Relaxed structures: Fm-3m Co2MnAl(100) on P63/mmc WSe2(0001)

3 cells of Co2MnAl(100) on 5 of WSe2(0001), with [001] along [1-100]; the film is strained by +1.2% and −2.6% in the plane and +0.8% along its normal. The learned potential PET-MAD placed the film on the substrate, for up to three pairs of terminations. DFT then relaxed up to 6 Å on each side of the interface, with the rest of the substrate held and the rest of the film rigid, and the same atoms of each slab alone.

The interface (15 Al, 30 Co, 15 Mn, 40 Se and 20 W atoms), relaxed in r2SCAN+rVV10:
120
Lattice="0 5.7146 0 -8.2483 -2.8573 0 0 0 51.84" pbc="T T F"
Se -6.592 -1.912 6.82
Se -8.242 0.946 6.82
Se -4.942 0.946 6.82
Se -1.643 0.946 6.82
Se -3.293 3.803 6.82
W -8.245 -0.959 8.483
W -4.945 -0.959 8.483
W -6.595 1.898 8.483
W -3.296 1.898 8.483
W -1.646 4.755 8.483
Se -6.595 -1.912 10.144
Se -8.245 0.945 10.144
Se -4.945 0.945 10.144
Se -1.646 0.945 10.144
Se -3.296 3.802 10.144
Se -4.949 -0.952 13.46
Se -6.599 1.905 13.46
Se -3.299 1.905 13.46
Se 0 1.905 13.46
Se -1.65 4.762 13.46
W -6.599 -1.905 15.126
W -4.949 0.952 15.126
W -1.65 0.952 15.126
W -3.299 3.81 15.126
W 0 3.81 15.126
Se -4.949 -0.952 16.792
Se -6.599 1.905 16.792
Se -3.299 1.905 16.792
Se 0 1.905 16.792
Se -1.65 4.762 16.792
Se -6.599 -1.905 20.001
Se -4.949 0.952 20.001
Se -1.65 0.952 20.001
Se -3.299 3.81 20.001
Se 0 3.81 20.001
W -4.949 -0.952 21.667
W -6.599 1.905 21.667
W -3.299 1.905 21.667
W 0 1.905 21.667
W -1.65 4.762 21.667
Se -6.599 -1.905 23.334
Se -4.949 0.952 23.334
Se -1.65 0.952 23.334
Se -3.299 3.81 23.334
Se 0 3.81 23.334
Se -4.958 -0.878 26.546
Se -6.604 1.956 26.543
Se -3.311 1.956 26.545
Se -0.012 1.959 26.54
Se -1.66 4.832 26.542
W -6.605 -1.852 28.195
W -4.958 1.022 28.225
W -1.659 1.019 28.215
W -3.309 3.863 28.192
W -0.014 3.866 28.197
Se -8.223 -0.884 29.882
Se -4.948 -0.899 29.866
Se -6.647 1.979 29.894
Se -3.299 1.995 29.915
Se -1.678 4.821 29.867
Co -7.601 -0.872 32.195
Co -4.788 -0.869 32.193
Co -7.425 1.994 32.197
Co -4.738 2.001 32.21
Co -2.048 2.011 32.209
Co -1.958 4.859 32.194
Al -6.134 0.557 33.786
Mn -3.383 0.562 33.806
Al -0.632 0.562 33.792
Mn -6.132 3.431 33.815
Al -3.383 3.441 33.785
Mn -0.632 3.431 33.803
Co -7.508 -0.857 35.214
Co -4.757 -0.856 35.209
Co -7.507 1.989 35.208
Co -4.756 2 35.203
Co -2.011 2.008 35.202
Co -2.01 4.855 35.215
Mn -6.131 0.572 36.634
Al -3.382 0.573 36.645
Mn -0.634 0.572 36.631
Al -6.134 3.428 36.645
Mn -3.384 3.427 36.635
Al -0.634 3.428 36.648
Co -7.508 -0.857 38.064
Co -4.758 -0.857 38.064
Co -7.508 2 38.064
Co -4.758 2 38.064
Co -2.009 2.001 38.064
Co -2.009 4.858 38.064
Al -6.133 0.572 39.486
Mn -3.384 0.572 39.486
Al -0.634 0.572 39.486
Mn -6.133 3.429 39.486
Al -3.384 3.429 39.486
Mn -0.634 3.429 39.486
Co -7.508 -0.857 40.908
Co -4.758 -0.857 40.908
Co -7.508 2 40.908
Co -4.758 2 40.908
Co -2.009 2.001 40.908
Co -2.009 4.858 40.908
Mn -6.133 0.572 42.33
Al -3.384 0.572 42.33
Mn -0.634 0.572 42.33
Al -6.133 3.429 42.33
Mn -3.384 3.429 42.33
Al -0.634 3.429 42.33
Co -7.508 -0.857 43.752
Co -4.758 -0.857 43.752
Co -7.508 2 43.752
Co -4.758 2 43.752
Co -2.009 2.001 43.752
Co -2.009 4.858 43.752
Al -6.133 0.572 45.174
Mn -3.384 0.572 45.174
Al -0.634 0.572 45.174
Mn -6.133 3.429 45.174
Al -3.384 3.429 45.174
Mn -0.634 3.429 45.174

The strained slab of Fm-3m Co2MnAl(100) alone (15 Al, 30 Co and 15 Mn atoms), relaxed in r2SCAN+rVV10:
60
Lattice="0 5.7146 0 -8.2483 -2.8573 0 0 0 25.92" pbc="T T F"
Co -7.511 -0.828 6.389
Co -4.762 -0.828 6.388
Co -7.511 2.029 6.388
Co -4.761 2.03 6.389
Co -2.012 2.029 6.388
Co -2.012 4.887 6.389
Al -6.136 0.601 7.974
Mn -3.387 0.601 7.97
Al -0.637 0.601 7.974
Mn -6.136 3.458 7.97
Al -3.387 3.458 7.974
Mn -0.637 3.458 7.97
Co -7.511 -0.828 9.409
Co -4.761 -0.828 9.406
Co -7.511 2.029 9.406
Co -4.761 2.03 9.409
Co -2.012 2.03 9.406
Co -2.012 4.887 9.409
Mn -6.136 0.601 10.817
Al -3.387 0.601 10.832
Mn -0.637 0.601 10.817
Al -6.136 3.458 10.832
Mn -3.387 3.458 10.817
Al -0.637 3.458 10.832
Co -7.511 -0.828 12.249
Co -4.761 -0.828 12.249
Co -7.511 2.03 12.249
Co -4.761 2.03 12.249
Co -2.012 2.03 12.249
Co -2.012 4.887 12.249
Al -6.136 0.601 13.671
Mn -3.387 0.601 13.671
Al -0.637 0.601 13.671
Mn -6.136 3.458 13.671
Al -3.387 3.458 13.671
Mn -0.637 3.458 13.671
Co -7.511 -0.828 15.093
Co -4.761 -0.828 15.093
Co -7.511 2.03 15.093
Co -4.761 2.03 15.093
Co -2.012 2.03 15.093
Co -2.012 4.887 15.093
Mn -6.136 0.601 16.515
Al -3.387 0.601 16.515
Mn -0.637 0.601 16.515
Al -6.136 3.458 16.515
Mn -3.387 3.458 16.515
Al -0.637 3.458 16.515
Co -7.511 -0.828 17.937
Co -4.761 -0.828 17.937
Co -7.511 2.03 17.937
Co -4.761 2.03 17.937
Co -2.012 2.03 17.937
Co -2.012 4.887 17.937
Al -6.136 0.601 19.359
Mn -3.387 0.601 19.359
Al -0.637 0.601 19.359
Mn -6.136 3.458 19.359
Al -3.387 3.458 19.359
Mn -0.637 3.458 19.359

The interface (15 Al, 30 Co, 15 Mn, 40 Se and 20 W atoms), relaxed in r2SCAN+rVV10:
120
Lattice="0 5.7146 0 -8.2483 -2.8573 0 0 0 51.84" pbc="T T F"
Se -6.592 -1.912 6.744
Se -8.242 0.946 6.744
Se -4.942 0.946 6.744
Se -1.643 0.946 6.744
Se -3.293 3.803 6.744
W -8.245 -0.959 8.407
W -4.945 -0.959 8.407
W -6.595 1.898 8.407
W -3.296 1.898 8.407
W -1.646 4.755 8.407
Se -6.595 -1.912 10.068
Se -8.245 0.945 10.068
Se -4.945 0.945 10.068
Se -1.646 0.945 10.068
Se -3.296 3.802 10.068
Se -4.949 -0.952 13.384
Se -6.599 1.905 13.384
Se -3.299 1.905 13.384
Se 0 1.905 13.384
Se -1.65 4.762 13.384
W -6.599 -1.905 15.05
W -4.949 0.952 15.05
W -1.65 0.952 15.05
W -3.299 3.81 15.05
W 0 3.81 15.05
Se -4.949 -0.952 16.716
Se -6.599 1.905 16.716
Se -3.299 1.905 16.716
Se 0 1.905 16.716
Se -1.65 4.762 16.716
Se -6.599 -1.905 19.925
Se -4.949 0.952 19.925
Se -1.65 0.952 19.925
Se -3.299 3.81 19.925
Se 0 3.81 19.925
W -4.949 -0.952 21.592
W -6.599 1.905 21.592
W -3.299 1.905 21.592
W 0 1.905 21.592
W -1.65 4.762 21.592
Se -6.599 -1.905 23.258
Se -4.949 0.952 23.258
Se -1.65 0.952 23.258
Se -3.299 3.81 23.258
Se 0 3.81 23.258
Se -4.956 -0.929 26.482
Se -6.602 1.914 26.477
Se -3.309 1.914 26.477
Se -0.003 1.916 26.471
Se -1.66 4.772 26.471
W -6.603 -1.895 28.14
W -1.654 0.965 28.136
W -3.309 3.82 28.14
W -0.009 3.823 28.136
W -4.956 0.973 28.157
Se -8.242 -0.94 29.809
Se -4.957 -0.94 29.823
Se -6.628 1.929 29.831
Se -3.283 1.927 29.829
Se -1.67 4.774 29.81
Mn -7.694 1.977 32.449
Mn -2.257 1.977 32.45
Mn -4.974 -0.882 32.462
Al -7.743 -0.879 32.576
Al -2.208 4.836 32.577
Al -4.976 1.978 32.654
Co -6.353 0.533 33.911
Co -3.598 0.534 33.911
Co -0.852 0.55 33.891
Co -6.355 3.422 33.909
Co -3.596 3.421 33.91
Co -0.85 3.408 33.891
Al -7.729 1.978 35.345
Al -2.222 1.978 35.345
Mn -7.73 -0.879 35.372
Al -4.976 -0.88 35.358
Mn -4.976 1.978 35.374
Mn -2.222 4.835 35.372
Co -0.852 0.55 36.768
Co -6.352 0.552 36.768
Co -3.6 0.552 36.771
Co -6.352 3.404 36.771
Co -3.6 3.404 36.768
Co -0.852 3.407 36.771
Al -7.726 -0.879 38.199
Mn -4.976 -0.879 38.199
Mn -7.726 1.978 38.199
Al -4.976 1.978 38.199
Mn -2.227 1.978 38.199
Al -2.227 4.836 38.199
Co -6.351 0.55 39.621
Co -3.602 0.55 39.621
Co -0.852 0.55 39.621
Co -6.351 3.407 39.621
Co -3.602 3.407 39.621
Co -0.852 3.407 39.621
Mn -7.726 -0.879 41.044
Al -4.976 -0.879 41.044
Al -7.726 1.978 41.044
Mn -4.976 1.978 41.044
Al -2.227 1.978 41.044
Mn -2.227 4.836 41.044
Co -6.351 0.55 42.466
Co -3.602 0.55 42.466
Co -0.852 0.55 42.466
Co -6.351 3.407 42.466
Co -3.602 3.407 42.466
Co -0.852 3.407 42.466
Al -7.726 -0.879 43.888
Mn -4.976 -0.879 43.888
Mn -7.726 1.978 43.888
Al -4.976 1.978 43.888
Mn -2.227 1.978 43.888
Al -2.227 4.836 43.888
Co -6.351 0.55 45.31
Co -3.602 0.55 45.31
Co -0.852 0.55 45.31
Co -6.351 3.407 45.31
Co -3.602 3.407 45.31
Co -0.852 3.407 45.31

The strained slab of Fm-3m Co2MnAl(100) alone (15 Al, 30 Co and 15 Mn atoms), relaxed in r2SCAN+rVV10:
60
Lattice="0 5.7146 0 -8.2483 -2.8573 0 0 0 25.92" pbc="T T F"
Mn -4.99 -0.864 6.518
Mn -7.74 1.993 6.518
Mn -2.241 1.993 6.518
Al -7.74 -0.864 6.634
Al -4.99 1.993 6.634
Al -2.241 4.85 6.634
Co -6.365 0.565 7.943
Co -3.616 0.564 7.943
Co -0.866 0.565 7.943
Co -6.365 3.422 7.943
Co -3.616 3.422 7.943
Co -0.866 3.422 7.943
Mn -7.74 -0.864 9.415
Al -4.99 -0.864 9.398
Al -7.74 1.993 9.398
Mn -4.99 1.993 9.415
Al -2.241 1.993 9.398
Mn -2.241 4.85 9.415
Co -6.365 0.564 10.818
Co -3.616 0.564 10.82
Co -0.866 0.564 10.818
Co -6.365 3.422 10.82
Co -3.616 3.422 10.818
Co -0.866 3.422 10.82
Al -7.74 -0.864 12.249
Mn -4.99 -0.864 12.249
Mn -7.74 1.993 12.249
Al -4.99 1.993 12.249
Mn -2.241 1.993 12.249
Al -2.241 4.85 12.249
Co -6.365 0.564 13.671
Co -3.616 0.564 13.671
Co -0.866 0.564 13.671
Co -6.365 3.422 13.671
Co -3.616 3.422 13.671
Co -0.866 3.422 13.671
Mn -7.74 -0.864 15.093
Al -4.99 -0.864 15.093
Al -7.74 1.993 15.093
Mn -4.99 1.993 15.093
Al -2.241 1.993 15.093
Mn -2.241 4.85 15.093
Co -6.365 0.564 16.515
Co -3.616 0.564 16.515
Co -0.866 0.564 16.515
Co -6.365 3.422 16.515
Co -3.616 3.422 16.515
Co -0.866 3.422 16.515
Al -7.74 -0.864 17.937
Mn -4.99 -0.864 17.937
Mn -7.74 1.993 17.937
Al -4.99 1.993 17.937
Mn -2.241 1.993 17.937
Al -2.241 4.85 17.937
Co -6.365 0.564 19.359
Co -3.616 0.564 19.359
Co -0.866 0.564 19.359
Co -6.365 3.422 19.359
Co -3.616 3.422 19.359
Co -0.866 3.422 19.359
